Relaxed structures from a DFT study of N on O's site next to N on O's site in ZnO (P63mc)

They can include metastable forms, forms that only their symmetry keeps from distorting, and reference structures, such as a clean host or a free molecule. Many lattices were held, and may come from another functional. Learned potentials proposed many of the starting structures, and made any amorphous part.

A supercell with the defect (2 N, 34 O and 36 Zn atoms, charge +2), relaxed in HSE06:
72
Lattice="1.6177 -8.4059 -5.2115 -1.6177 8.4059 -5.2115 9.7063 0 -5.2115" pbc="T T T"
O 8.118 -0.943 -13.635
Zn 8.098 0.932 -13.054
Zn 9.735 -1.868 -12.983
O 8.071 -4.693 -11.071
O 6.489 -1.828 -11.067
O 4.854 0.885 -11.083
O 8.046 0.941 -11.067
O 6.478 3.731 -11.056
O 8.075 6.556 -11.097
O 9.761 -1.884 -10.99
Zn 3.299 1.903 -10.566
Zn 6.514 -3.659 -10.45
Zn 1.63 -1.022 -10.481
Zn 9.667 -3.788 -10.427
Zn 4.854 -0.961 -10.404
Zn 8.112 -0.932 -10.43
Zn 6.392 1.866 -10.44
Zn 4.871 4.687 -10.425
Zn 8.043 4.734 -10.423
Zn 9.22 2.14 -10.191
O 3.304 1.914 -8.568
O 8.089 -6.535 -8.46
O 6.472 -3.755 -8.478
O 8.116 -0.96 -8.456
O 1.625 -0.949 -8.493
Zn 1.66 0.958 -8.499
O -0.006 1.883 -8.503
O 6.502 1.862 -8.468
O 4.868 4.678 -8.453
O 3.237 -3.718 -8.444
O 9.719 -3.718 -8.446
O 4.841 -0.944 -8.426
O 1.611 4.68 -8.44
O 8.112 4.67 -8.447
Zn 4.868 0.936 -7.856
Zn 3.252 3.754 -7.85
Zn 6.515 -7.52 -7.823
Zn 8.092 -4.663 -7.823
Zn 1.642 -4.637 -7.786
Zn 4.847 -4.644 -7.831
Zn 3.221 -1.857 -7.767
Zn 6.476 -1.884 -7.826
Zn 9.749 -1.844 -7.833
Zn 8.057 0.877 -7.794
Zn 0 3.734 -7.825
Zn 6.48 3.734 -7.843
Zn 4.856 6.543 -7.833
Zn 1.586 6.558 -7.83
N 1.986 1.022 -6.204
O 4.874 -4.641 -5.876
O 4.906 0.922 -5.865
O 3.254 3.767 -5.857
O 1.635 6.515 -5.882
O 3.25 -7.504 -5.836
O 1.625 -4.649 -5.829
O 3.169 -1.859 -5.773
O 6.466 -1.863 -5.85
O 8.105 0.899 -5.842
O -0.017 3.761 -5.834
N 1.178 0.654 -5.555
Zn 1.59 -6.517 -5.312
Zn 3.273 -3.77 -5.21
Zn 4.844 -0.954 -5.224
Zn 8.076 -0.952 -5.187
Zn 6.545 1.857 -5.219
Zn 1.623 4.668 -5.202
Zn 3.707 2.126 -5.036
Zn 1.613 -1.462 -4.66
O 4.83 -0.956 -3.251
O 0.022 1.84 -3.159
O 3.215 1.824 -3.213
Zn 1.623 0.792 -2.628

A supercell with the defect (2 N, 34 O and 36 Zn atoms, charge +2), relaxed in PBEsol:
72
Lattice="1.6177 -8.4059 -5.2115 -1.6177 8.4059 -5.2115 9.7063 0 -5.2115" pbc="T T T"
O 8.116 -0.948 -13.637
Zn 8.098 0.927 -13.059
Zn 9.737 -1.865 -12.978
O 8.075 -4.69 -11.074
O 6.484 -1.834 -11.069
O 4.853 0.89 -11.084
O 8.038 0.927 -11.075
O 6.481 3.735 -11.059
O 8.083 6.555 -11.101
O 9.76 -1.888 -10.988
Zn 3.282 1.896 -10.559
Zn 1.63 -1.001 -10.47
Zn 9.677 -3.795 -10.425
Zn 6.514 -3.667 -10.444
Zn 4.849 -0.96 -10.411
Zn 8.107 -0.941 -10.428
Zn 6.395 1.872 -10.439
Zn 4.868 4.684 -10.431
Zn 8.051 4.73 -10.418
Zn 9.236 2.112 -10.207
O 3.311 1.925 -8.56
O 8.094 -6.529 -8.457
O 6.473 -3.756 -8.475
O 8.123 -0.962 -8.455
O 1.628 -0.941 -8.483
O -0.001 1.881 -8.495
O 6.504 1.866 -8.469
O 4.87 4.684 -8.46
O 3.236 -3.72 -8.447
O 9.724 -3.712 -8.445
O 4.842 -0.949 -8.433
Zn 1.673 0.968 -8.394
O 1.603 4.692 -8.44
O 8.114 4.675 -8.443
Zn 4.875 0.932 -7.865
Zn 3.249 3.772 -7.854
Zn 6.51 -7.507 -7.828
Zn 4.845 -4.66 -7.839
Zn 8.097 -4.657 -7.821
Zn 1.642 -4.647 -7.791
Zn 3.224 -1.861 -7.762
Zn 6.479 -1.885 -7.827
Zn 9.772 -1.832 -7.839
Zn 8.058 0.878 -7.79
Zn 0 3.734 -7.821
Zn 6.48 3.739 -7.844
Zn 4.848 6.547 -7.833
Zn 1.554 6.579 -7.843
N 1.977 1.032 -6.164
O 3.253 -7.507 -5.877
O 4.87 -4.644 -5.88
O 6.466 -1.863 -5.853
O 4.917 0.913 -5.877
O 3.25 3.777 -5.866
O 1.628 6.52 -5.892
O 1.627 -4.662 -5.832
O 3.165 -1.858 -5.771
O 8.107 0.898 -5.837
O -0.015 3.753 -5.835
N 1.169 0.627 -5.493
Zn 1.609 -6.533 -5.303
Zn 3.267 -3.77 -5.211
Zn 4.844 -0.958 -5.222
Zn 8.08 -0.958 -5.189
Zn 6.544 1.861 -5.215
Zn 1.618 4.676 -5.203
Zn 3.681 2.108 -5.082
Zn 1.607 -1.443 -4.652
O 4.819 -0.951 -3.249
O 0.023 1.835 -3.164
O 3.213 1.819 -3.24
Zn 1.626 0.774 -2.655

A supercell with the defect (2 N, 34 O and 36 Zn atoms, charge +2), relaxed in RPBE:
72
Lattice="1.6177 -8.4059 -5.2115 -1.6177 8.4059 -5.2115 9.7063 0 -5.2115" pbc="T T T"
O 8.118 -0.954 -13.626
Zn 8.103 0.929 -13.063
Zn 9.739 -1.873 -12.967
O 8.073 -4.688 -11.077
O 6.483 -1.829 -11.066
O 4.85 0.885 -11.086
O 8.045 0.926 -11.079
O 6.487 3.735 -11.06
O 8.085 6.559 -11.094
O 9.772 -1.878 -10.979
Zn 3.269 1.895 -10.586
Zn 6.505 -3.668 -10.452
Zn 9.673 -3.791 -10.42
Zn 1.631 -1.006 -10.439
Zn 4.845 -0.961 -10.402
Zn 8.11 -0.94 -10.426
Zn 6.394 1.868 -10.448
Zn 4.871 4.68 -10.43
Zn 8.06 4.73 -10.419
Zn 9.23 2.116 -10.18
O 3.32 1.944 -8.576
O 8.094 -6.52 -8.455
O 6.462 -3.772 -8.479
O 1.628 -0.933 -8.456
O -0.002 1.889 -8.5
O 6.517 1.866 -8.472
O 4.872 4.688 -8.457
O 3.235 -3.716 -8.443
O 9.732 -3.681 -8.436
O 8.135 -0.975 -8.449
O 4.846 -0.948 -8.424
Zn 1.68 0.983 -8.409
O 1.594 4.728 -8.433
O 8.131 4.667 -8.441
Zn 4.875 0.941 -7.872
Zn 3.237 3.788 -7.86
Zn 6.508 -7.501 -7.834
Zn 1.655 -4.673 -7.785
Zn 4.833 -4.685 -7.845
Zn 8.106 -4.641 -7.825
Zn 3.227 -1.86 -7.752
Zn 6.485 -1.897 -7.831
Zn 9.818 -1.794 -7.831
Zn 8.062 0.868 -7.786
Zn 0.001 3.737 -7.824
Zn 6.485 3.741 -7.85
Zn 4.835 6.554 -7.832
N 1.975 1.049 -6.184
O 3.253 -7.525 -5.893
O 4.865 -4.634 -5.882
O 6.463 -1.865 -5.854
O 4.912 0.914 -5.883
O 3.24 3.77 -5.871
O 1.626 6.519 -5.885
O 1.629 -4.656 -5.822
O 3.151 -1.833 -5.764
O 8.107 0.891 -5.829
O -0.007 3.743 -5.837
N 1.161 0.638 -5.525
Zn 1.619 -6.537 -5.319
Zn 3.268 -3.752 -5.208
Zn 4.844 -0.955 -5.223
Zn 8.077 -0.967 -5.179
Zn 6.543 1.862 -5.218
Zn 1.616 4.673 -5.2
Zn 3.677 2.105 -5.064
Zn 1.607 -1.415 -4.637
O 4.802 -0.952 -3.246
O 3.178 1.787 -3.231
O 0.052 1.803 -3.147
Zn 1.624 0.643 -2.684
Zn 3.127 -1.784 -2.622

A supercell with the defect (2 N, 34 O and 36 Zn atoms, charge +2), relaxed in r2SCAN:
72
Lattice="1.6177 -8.4059 -5.2115 -1.6177 8.4059 -5.2115 9.7063 0 -5.2115" pbc="T T T"
O 8.119 -0.947 -13.635
Zn 8.099 0.929 -13.057
Zn 9.737 -1.869 -12.974
O 8.074 -4.692 -11.075
O 6.486 -1.832 -11.07
O 4.852 0.888 -11.086
O 8.041 0.932 -11.072
O 6.482 3.733 -11.057
O 8.082 6.556 -11.103
O 9.764 -1.888 -10.984
Zn 3.286 1.9 -10.565
Zn 1.631 -1.01 -10.468
Zn 9.673 -3.795 -10.424
Zn 6.515 -3.664 -10.447
Zn 4.85 -0.961 -10.409
Zn 8.109 -0.94 -10.431
Zn 6.393 1.868 -10.442
Zn 4.87 4.684 -10.429
Zn 8.051 4.733 -10.42
Zn 9.229 2.121 -10.195
O 3.31 1.924 -8.566
O 8.093 -6.53 -8.459
O 6.472 -3.758 -8.477
O 8.12 -0.964 -8.456
O 1.627 -0.944 -8.483
O -0.002 1.882 -8.498
O 6.505 1.864 -8.471
O 4.87 4.681 -8.458
O 3.236 -3.719 -8.446
O 9.723 -3.712 -8.443
O 4.84 -0.948 -8.43
Zn 1.671 0.965 -8.431
O 1.605 4.693 -8.439
O 8.115 4.673 -8.445
Zn 4.873 0.934 -7.865
Zn 3.248 3.769 -7.853
Zn 6.512 -7.511 -7.828
Zn 4.844 -4.656 -7.837
Zn 8.097 -4.656 -7.821
Zn 1.643 -4.646 -7.787
Zn 3.223 -1.861 -7.759
Zn 6.478 -1.887 -7.828
Zn 9.771 -1.83 -7.841
Zn 8.056 0.874 -7.789
Zn 0 3.733 -7.82
Zn 6.48 3.737 -7.846
Zn 4.85 6.546 -7.834
Zn 1.558 6.58 -7.842
N 1.973 1.036 -6.181
O 3.252 -7.508 -5.862
O 4.87 -4.64 -5.879
O 6.466 -1.864 -5.853
O 4.913 0.916 -5.875
O 3.252 3.774 -5.863
O 1.63 6.519 -5.891
O 1.627 -4.657 -5.829
O 3.16 -1.854 -5.769
O 8.106 0.896 -5.837
O -0.014 3.753 -5.832
N 1.171 0.64 -5.525
Zn 1.603 -6.529 -5.308
Zn 3.269 -3.766 -5.209
Zn 4.843 -0.957 -5.226
Zn 8.08 -0.959 -5.187
Zn 6.544 1.859 -5.218
Zn 1.621 4.675 -5.204
Zn 3.69 2.114 -5.064
Zn 1.607 -1.441 -4.645
O 4.822 -0.954 -3.251
O 0.023 1.833 -3.158
O 3.209 1.818 -3.23
Zn 1.624 0.768 -2.645
